Relaxed structures from a DFT study of COOH adsorbed on Mo(110) precovered with 6.2 O per nm²

They can include metastable forms and reference structures, such as a clean host or a free molecule. Learned potentials proposed many of the starting structures, and made any amorphous part.

A slab (CHMo64O9), relaxed in rev-vdW-DF2 with the first 32 atoms held:
75
Lattice="10.9074 0 0 -3.6358 10.2836 0 0 0 22.5" pbc="T T F"
Mo 0 0 6
Mo 2.727 0 6
Mo 5.454 0 6
Mo 8.181 0 6
Mo -0.909 2.571 6
Mo 1.818 2.571 6
Mo 4.545 2.571 6
Mo 7.272 2.571 6
Mo -1.818 5.142 6
Mo 0.909 5.142 6
Mo 3.636 5.142 6
Mo 6.363 5.142 6
Mo -2.727 7.713 6
Mo 0 7.713 6
Mo 2.727 7.713 6
Mo 5.454 7.713 6
Mo 0.909 1.285 8.226
Mo 3.636 1.285 8.226
Mo 6.363 1.285 8.226
Mo 9.089 1.285 8.226
Mo 0 3.856 8.226
Mo 2.727 3.856 8.226
Mo 5.454 3.856 8.226
Mo 8.181 3.856 8.226
Mo -0.909 6.427 8.226
Mo 1.818 6.427 8.226
Mo 4.545 6.427 8.226
Mo 7.272 6.427 8.226
Mo -1.818 8.998 8.226
Mo 0.909 8.998 8.226
Mo 3.636 8.998 8.226
Mo 6.363 8.998 8.226
Mo 0.013 0 10.434
Mo 2.711 0.015 10.413
Mo 9.984 2.526 10.438
Mo 6.325 5.15 10.435
Mo 1.811 10.28 10.447
Mo 4.544 10.266 10.423
Mo 1.813 2.572 10.498
Mo 4.535 2.566 10.5
Mo 7.264 2.561 10.496
Mo 0.908 5.153 10.454
Mo 3.617 5.155 10.457
Mo 9.068 5.151 10.48
Mo -0.001 7.706 10.495
Mo 2.739 7.717 10.483
Mo 5.45 7.733 10.496
Mo 8.175 7.72 10.49
Mo -0.089 3.928 12.642
Mo 8.025 3.915 12.636
Mo 0.84 9.082 12.571
Mo 1 1.267 12.706
Mo 3.732 1.276 12.705
Mo 6.479 1.284 12.687
Mo 9.216 1.278 12.68
Mo 2.629 3.923 12.685
Mo 5.348 3.938 12.677
Mo 1.799 6.41 12.747
Mo 4.563 6.379 12.673
Mo 7.3 6.352 12.695
Mo -0.881 6.459 12.69
Mo -1.833 9.043 12.659
Mo 3.594 9.064 12.688
Mo 6.282 9.079 12.68
O 5.099 2.3 13.832
O 7.846 2.301 13.831
O -2.366 7.435 13.832
O 5.031 7.997 13.824
O 2.181 8.178 13.801
O -0.353 2.241 13.882
O 2.378 2.288 13.853
C 0.169 4.931 14.474
O 0.417 6.23 14.469
H -0.16 3.447 15.54
O 0.03 4.408 15.683

A slab (CHMo64O9), relaxed in rev-vdW-DF2 with the first 32 atoms held:
75
Lattice="10.9074 0 0 -3.6358 10.2836 0 0 0 22.5" pbc="T T F"
Mo 0 0 6
Mo 2.727 0 6
Mo 5.454 0 6
Mo 8.181 0 6
Mo -0.909 2.571 6
Mo 1.818 2.571 6
Mo 4.545 2.571 6
Mo 7.272 2.571 6
Mo -1.818 5.142 6
Mo 0.909 5.142 6
Mo 3.636 5.142 6
Mo 6.363 5.142 6
Mo -2.727 7.713 6
Mo 0 7.713 6
Mo 2.727 7.713 6
Mo 5.454 7.713 6
Mo 0.909 1.285 8.226
Mo 3.636 1.285 8.226
Mo 6.363 1.285 8.226
Mo 9.089 1.285 8.226
Mo 0 3.856 8.226
Mo 2.727 3.856 8.226
Mo 5.454 3.856 8.226
Mo 8.181 3.856 8.226
Mo -0.909 6.427 8.226
Mo 1.818 6.427 8.226
Mo 4.545 6.427 8.226
Mo 7.272 6.427 8.226
Mo -1.818 8.998 8.226
Mo 0.909 8.998 8.226
Mo 3.636 8.998 8.226
Mo 6.363 8.998 8.226
Mo 5.472 0.009 10.419
Mo 8.154 0.008 10.41
Mo 0.883 5.144 10.441
Mo 6.356 5.152 10.434
Mo -0.895 10.279 10.431
Mo 7.26 10.275 10.438
Mo 1.801 2.563 10.493
Mo 4.543 2.568 10.496
Mo 7.261 2.565 10.475
Mo 9.988 2.556 10.498
Mo 3.621 5.159 10.482
Mo 9.079 5.157 10.477
Mo -2.712 7.704 10.517
Mo 0.012 7.739 10.486
Mo 2.713 7.729 10.473
Mo 5.457 7.706 10.479
Mo 7.979 3.84 12.607
Mo 2.555 3.891 12.642
Mo 4.618 6.385 12.623
Mo 6.292 9.069 12.574
Mo 6.436 1.241 12.684
Mo 0.994 1.275 12.685
Mo 3.735 1.253 12.7
Mo 9.177 1.261 12.691
Mo -0.125 3.935 12.739
Mo 5.371 3.91 12.679
Mo 1.846 6.341 12.695
Mo -0.789 6.428 12.695
Mo 3.622 9.004 12.655
Mo -1.887 9.068 12.704
Mo 0.826 9.068 12.66
Mo 7.23 6.43 12.758
O 2.374 2.284 13.837
O 5.066 2.306 13.833
O 3.159 7.377 13.802
O 7.577 8.16 13.824
O -0.337 2.216 13.898
O 7.803 2.207 13.851
O -0.449 8.132 13.857
C -1.431 4.709 14.312
O 8.711 5.808 14.306
H -0.848 3.317 15.412
O -1.307 4.187 15.531

A slab (CHMo64O9), relaxed in rev-vdW-DF2 with the first 32 atoms held:
75
Lattice="10.9074 0 0 -3.6358 10.2836 0 0 0 22.5" pbc="T T F"
Mo 0 0 6
Mo 2.727 0 6
Mo 5.454 0 6
Mo 8.181 0 6
Mo -0.909 2.571 6
Mo 1.818 2.571 6
Mo 4.545 2.571 6
Mo 7.272 2.571 6
Mo -1.818 5.142 6
Mo 0.909 5.142 6
Mo 3.636 5.142 6
Mo 6.363 5.142 6
Mo -2.727 7.713 6
Mo 0 7.713 6
Mo 2.727 7.713 6
Mo 5.454 7.713 6
Mo 0.909 1.285 8.226
Mo 3.636 1.285 8.226
Mo 6.363 1.285 8.226
Mo 9.089 1.285 8.226
Mo 0 3.856 8.226
Mo 2.727 3.856 8.226
Mo 5.454 3.856 8.226
Mo 8.181 3.856 8.226
Mo -0.909 6.427 8.226
Mo 1.818 6.427 8.226
Mo 4.545 6.427 8.226
Mo 7.272 6.427 8.226
Mo -1.818 8.998 8.226
Mo 0.909 8.998 8.226
Mo 3.636 8.998 8.226
Mo 6.363 8.998 8.226
Mo 4.527 2.583 10.417
Mo 9.969 2.578 10.424
Mo 0.884 5.098 10.447
Mo 2.705 7.72 10.432
Mo 8.147 7.737 10.444
Mo 2.722 0.007 10.499
Mo 10.896 0.004 10.496
Mo 1.807 2.567 10.454
Mo 7.263 2.575 10.454
Mo 3.617 5.136 10.498
Mo 9.076 5.148 10.497
Mo 6.348 5.153 10.504
Mo -0.015 7.718 10.469
Mo 5.42 7.735 10.452
Mo 1.816 10.279 10.494
Mo 4.553 10.277 10.479
Mo 6.273 1.418 12.547
Mo 0.766 1.38 12.633
Mo -1.08 6.489 12.638
Mo 3.628 1.332 12.682
Mo 9.022 1.386 12.671
Mo 0.077 3.882 12.699
Mo 2.779 3.859 12.708
Mo 5.519 3.86 12.716
Mo 8.261 3.873 12.718
Mo 1.707 6.511 12.652
Mo 4.407 6.518 12.657
Mo 7.153 6.526 12.657
Mo -1.798 8.997 12.714
Mo 0.94 9.037 12.67
Mo 3.628 8.959 12.742
Mo 6.355 9.01 12.725
O 4.169 4.881 13.842
O 6.868 4.918 13.832
O -3.179 10.022 13.828
O -0.439 10.019 13.84
O 4.9 10.127 13.844
O 1.439 4.828 13.898
O -1.295 4.89 13.862
C 2.007 7.56 14.47
O 2.262 8.861 14.466
H 1.689 6.08 15.552
O 1.889 7.04 15.683

A slab (CHMo64O9), relaxed in rev-vdW-DF2 with the first 32 atoms held:
75
Lattice="10.9074 0 0 -3.6358 10.2836 0 0 0 22.5" pbc="T T F"
Mo 0 0 6
Mo 2.727 0 6
Mo 5.454 0 6
Mo 8.181 0 6
Mo -0.909 2.571 6
Mo 1.818 2.571 6
Mo 4.545 2.571 6
Mo 7.272 2.571 6
Mo -1.818 5.142 6
Mo 0.909 5.142 6
Mo 3.636 5.142 6
Mo 6.363 5.142 6
Mo -2.727 7.713 6
Mo 0 7.713 6
Mo 2.727 7.713 6
Mo 5.454 7.713 6
Mo 0.909 1.285 8.226
Mo 3.636 1.285 8.226
Mo 6.363 1.285 8.226
Mo 9.089 1.285 8.226
Mo 0 3.856 8.226
Mo 2.727 3.856 8.226
Mo 5.454 3.856 8.226
Mo 8.181 3.856 8.226
Mo -0.909 6.427 8.226
Mo 1.818 6.427 8.226
Mo 4.545 6.427 8.226
Mo 7.272 6.427 8.226
Mo -1.818 8.998 8.226
Mo 0.909 8.998 8.226
Mo 3.636 8.998 8.226
Mo 6.363 8.998 8.226
Mo 1.829 2.562 10.434
Mo 4.544 2.585 10.403
Mo 7.266 2.57 10.445
Mo 9.997 2.553 10.425
Mo 0.897 5.086 10.438
Mo 8.164 7.717 10.442
Mo -0.005 0.023 10.5
Mo 2.725 0.009 10.48
Mo 8.194 0 10.482
Mo 3.635 5.141 10.499
Mo 6.362 5.141 10.497
Mo 9.09 5.128 10.502
Mo -0.018 7.71 10.465
Mo 2.723 7.727 10.462
Mo 5.439 7.727 10.455
Mo 1.815 10.279 10.504
Mo 6.29 1.368 12.576
Mo 1.722 6.487 12.635
Mo 0.862 1.319 12.702
Mo 3.621 1.347 12.659
Mo 9.04 1.344 12.676
Mo 0.134 3.839 12.675
Mo 2.84 3.839 12.692
Mo 5.565 3.843 12.704
Mo 8.313 3.856 12.691
Mo -1.014 6.481 12.659
Mo 4.478 6.495 12.683
Mo 7.18 6.501 12.668
Mo -1.763 8.943 12.655
Mo 6.377 8.947 12.671
Mo 0.913 8.988 12.687
Mo 3.63 8.985 12.744
O 2.383 0.242 13.816
O 10.406 0.283 13.818
O 7.626 0.452 13.806
O -1.234 4.865 13.839
O 4.209 4.867 13.847
O 6.928 4.872 13.832
O 1.491 4.793 13.876
O 2.188 8.795 14.448
C 1.983 7.486 14.463
H 1.699 6.002 15.541
O 1.864 6.968 15.675

A slab (CHMo64O9), relaxed in rev-vdW-DF2 with the first 32 atoms held:
75
Lattice="10.9074 0 0 -3.6358 10.2836 0 0 0 22.5" pbc="T T F"
Mo 0 0 6
Mo 2.727 0 6
Mo 5.454 0 6
Mo 8.181 0 6
Mo -0.909 2.571 6
Mo 1.818 2.571 6
Mo 4.545 2.571 6
Mo 7.272 2.571 6
Mo -1.818 5.142 6
Mo 0.909 5.142 6
Mo 3.636 5.142 6
Mo 6.363 5.142 6
Mo -2.727 7.713 6
Mo 0 7.713 6
Mo 2.727 7.713 6
Mo 5.454 7.713 6
Mo 0.909 1.285 8.226
Mo 3.636 1.285 8.226
Mo 6.363 1.285 8.226
Mo 9.089 1.285 8.226
Mo 0 3.856 8.226
Mo 2.727 3.856 8.226
Mo 5.454 3.856 8.226
Mo 8.181 3.856 8.226
Mo -0.909 6.427 8.226
Mo 1.818 6.427 8.226
Mo 4.545 6.427 8.226
Mo 7.272 6.427 8.226
Mo -1.818 8.998 8.226
Mo 0.909 8.998 8.226
Mo 3.636 8.998 8.226
Mo 6.363 8.998 8.226
Mo -0.905 2.567 10.418
Mo 1.791 2.58 10.402
Mo 4.539 2.564 10.434
Mo 7.285 2.569 10.433
Mo 0.892 5.093 10.427
Mo 5.421 7.731 10.44
Mo 8.182 0.009 10.497
Mo 10.888 0.022 10.476
Mo -1.816 5.142 10.501
Mo 3.618 5.141 10.493
Mo 6.354 5.137 10.491
Mo 0.004 7.716 10.452
Mo 2.713 7.73 10.474
Mo 8.163 7.733 10.488
Mo -0.907 10.273 10.484
Mo 1.833 10.276 10.531
Mo 3.546 1.391 12.56
Mo 1.66 6.483 12.628
Mo 7.101 6.492 12.644
Mo -1.752 8.96 12.635
Mo 0.89 1.297 12.651
Mo 6.305 1.357 12.698
Mo 9.008 1.371 12.659
Mo 0.094 3.841 12.665
Mo 8.294 3.83 12.702
Mo 2.807 3.853 12.688
Mo 5.554 3.853 12.676
Mo -0.964 6.5 12.682
Mo 4.477 6.481 12.689
Mo 6.364 8.915 12.714
Mo 3.673 8.911 12.752
Mo 0.87 9.078 12.821
O 7.769 0.383 13.829
O 4.831 0.552 13.839
O -1.288 4.895 13.826
O 4.192 4.851 13.846
O 6.927 4.86 13.829
O -3.212 9.954 13.803
O 1.457 4.761 13.88
C 2.173 7.368 14.457
O 2.317 8.678 14.481
H 2.056 5.828 15.483
O 2.235 6.788 15.644

A slab (Mo64O7), relaxed in rev-vdW-DF2 with the first 32 atoms held:
71
Lattice="10.9074 0 0 -3.6358 10.2836 0 0 0 22.5" pbc="T T F"
Mo 0 0 6
Mo 2.727 0 6
Mo 5.454 0 6
Mo 8.181 0 6
Mo -0.909 2.571 6
Mo 1.818 2.571 6
Mo 4.545 2.571 6
Mo 7.272 2.571 6
Mo -1.818 5.142 6
Mo 0.909 5.142 6
Mo 3.636 5.142 6
Mo 6.363 5.142 6
Mo -2.727 7.713 6
Mo 0 7.713 6
Mo 2.727 7.713 6
Mo 5.454 7.713 6
Mo 0.909 1.285 8.226
Mo 3.636 1.285 8.226
Mo 6.363 1.285 8.226
Mo 9.089 1.285 8.226
Mo 0 3.856 8.226
Mo 2.727 3.856 8.226
Mo 5.454 3.856 8.226
Mo 8.181 3.856 8.226
Mo -0.909 6.427 8.226
Mo 1.818 6.427 8.226
Mo 4.545 6.427 8.226
Mo 7.272 6.427 8.226
Mo -1.818 8.998 8.226
Mo 0.909 8.998 8.226
Mo 3.636 8.998 8.226
Mo 6.363 8.998 8.226
Mo 0.016 0.006 10.439
Mo 2.707 0.015 10.42
Mo 0.908 5.144 10.427
Mo 6.329 5.15 10.43
Mo 1.807 10.274 10.448
Mo 4.555 10.276 10.437
Mo -0.904 2.566 10.498
Mo 1.822 2.568 10.493
Mo 4.542 2.56 10.501
Mo 7.267 2.558 10.488
Mo 3.622 5.146 10.466
Mo 9.073 5.158 10.481
Mo -0.009 7.713 10.473
Mo 2.732 7.716 10.493
Mo 5.45 7.726 10.499
Mo 8.161 7.733 10.48
Mo 8.002 3.915 12.631
Mo -0.857 6.379 12.617
Mo 0.832 9.072 12.582
Mo 0.998 1.244 12.703
Mo 3.724 1.269 12.707
Mo 6.463 1.274 12.687
Mo 9.194 1.252 12.705
Mo -0.05 3.925 12.674
Mo 2.587 3.948 12.656
Mo 5.376 3.925 12.689
Mo 7.294 6.348 12.708
Mo 1.759 6.446 12.698
Mo 4.612 6.375 12.667
Mo -1.83 9.012 12.662
Mo 3.568 9.052 12.707
Mo 6.271 9.076 12.679
O -0.384 2.322 13.827
O 2.356 2.291 13.826
O 5.079 2.304 13.837
O 7.83 2.285 13.831
O -2.296 7.377 13.81
O 5.002 8.017 13.831
O 2.158 8.088 13.819
